Relaxed point defects in Ta3Al5Ru8 (Pm-3m)

Each is one defect in a periodic cell, named by the atoms that it adds and removes. Nearby atoms may have rearranged, and its site needn't be the most stable one. Unless it was free, the lattice is the bulk crystal's, which may come from another functional.

One Ru vacancy (Al20Ru31Ta12), relaxed in r2SCAN:
63
Lattice="6.1021 -6.1021 -6.1021 6.1021 6.1021 -6.1021 6.1021 6.1021 6.1021" pbc="T T T"
Ta 9.152 -0.002 -9.145
Ru 7.605 -1.517 -7.602
Ru 7.61 1.509 -7.607
Ru 10.704 1.503 -7.62
Al 6.107 -3.064 -6.097
Al 9.157 0 -6.103
Ta 9.161 3.05 -6.104
Al 12.203 3.055 -6.102
Ru 4.599 -4.592 -4.592
Ru 4.602 -1.517 -4.599
Ru 7.602 -1.511 -4.603
Ru 4.597 1.509 -4.595
Ru 7.61 1.509 -4.594
Ru 10.699 1.507 -4.593
Ru 4.606 4.606 -4.594
Ru 7.612 4.599 -4.592
Ru 10.687 4.602 -4.599
Ru 13.713 4.597 -4.595
Ta 6.141 -3.091 -3.091
Ta 3.059 -0.002 -3.052
Ta 9.153 0.001 -3.051
Al 3.052 3.052 -3.051
Ta 12.202 3.059 -3.052
Al 6.107 6.107 -3.064
Ta 9.113 6.141 -3.091
Al 3.051 -3.05 -3.05
Al 6.101 0 -3.047
Ta 6.1 3.05 -3.043
Al 9.154 3.051 -3.05
Al 12.204 6.101 -3.047
Ru 1.508 -1.496 -1.496
Ru 4.612 -1.535 -1.535
Ru 7.613 -1.521 -1.521
Ru 1.51 1.51 -1.504
Ru 4.585 1.503 -1.5
Ru 7.611 1.507 -1.505
Ru 10.708 1.508 -1.496
Ru 4.567 4.567 -1.49
Ru 7.605 4.602 -1.517
Ru 10.669 4.612 -1.535
Ru 7.602 7.602 -1.511
Ru 10.683 7.613 -1.521
Al 0.01 0.01 0.01
Al 3.038 0.005 0.005
Al 6.108 -0.016 -0.016
Al 9.149 -0.011 -0.011
Ta 3.011 3.011 0.039
Al 6.102 3.055 -0.001
Ta 9.152 3.059 -0.002
Al 6.087 6.087 0.006
Al 9.157 6.101 0
Al 12.189 6.108 -0.016
Al 12.193 9.149 -0.011
Ta 9.153 9.153 0.001
Ru 4.591 1.499 1.499
Ru 7.611 1.508 1.508
Ru 4.581 4.581 1.511
Ru 7.61 4.597 1.509
Ru 7.61 7.61 1.509
Al 3.047 3.047 3.047
Al 6.091 6.091 3.047
Ta 6.103 3.051 3.051
Ru 4.591 4.591 4.591

One Al vacancy (Al19Ru32Ta12), relaxed in r2SCAN:
63
Lattice="6.1021 -6.1021 -6.1021 6.1021 6.1021 -6.1021 6.1021 6.1021 6.1021" pbc="T T T"
Al 12.202 0 -9.155
Ta 9.153 0 -9.149
Ru 7.61 -1.509 -7.608
Ru 7.61 1.509 -7.608
Ru 10.696 1.509 -7.608
Al 6.102 0 -6.102
Al 9.153 0 -6.102
Ta 9.153 3.091 -6.102
Al 12.207 3.053 -6.102
Ru 4.594 -1.506 -4.593
Ru 7.61 -1.509 -4.596
Ru 4.594 1.506 -4.593
Ru 7.61 1.509 -4.596
Ru 10.696 1.509 -4.596
Ru 7.608 4.611 -4.611
Ru 10.699 4.611 -4.611
Ru 13.72 4.591 -4.591
Ru 16.79 4.591 -4.591
Ta 6.102 -3.051 -3.051
Ta 9.153 0 -3.055
Ta 6.102 3.051 -3.051
Al 9.153 3.065 -3.065
Ta 12.204 3.051 -3.051
Ta 9.153 6.102 -3.091
Al 12.207 6.102 -3.053
Al 3.051 -3.037 -3.037
Ta 3.051 0 -3.011
Al 6.105 0 -3.049
Al 12.202 0 -3.049
Al 3.051 3.037 -3.037
Ru 1.506 -1.491 -1.491
Ru 4.597 -1.491 -1.491
Ru 7.618 -1.511 -1.511
Ru 10.688 -1.511 -1.511
Ru 1.506 1.491 -1.491
Ru 4.597 1.491 -1.491
Ru 7.618 1.511 -1.511
Ru 10.688 1.511 -1.511
Ru 4.594 4.593 -1.506
Ru 7.61 4.596 -1.509
Ru 10.696 4.596 -1.509
Ru 7.61 7.608 -1.509
Ru 10.696 7.608 -1.509
Al 6.108 0 0
Al 9.153 0 0
Al 12.198 0 0
Ta 3.051 3.011 0
Al 6.105 3.049 0
Al 12.202 3.049 0
Ta 9.153 3.055 0
Al 6.102 6.102 0
Al 9.153 6.102 0
Ta 9.153 9.149 0
Al 12.202 9.155 0
Ru 1.506 1.491 1.491
Ru 4.597 1.491 1.491
Ru 7.618 1.511 1.511
Ru 10.688 1.511 1.511
Ru 4.594 4.593 1.506
Ru 7.61 4.596 1.509
Ru 7.61 7.608 1.509
Al 3.051 3.037 3.037
Ta 6.102 3.051 3.051
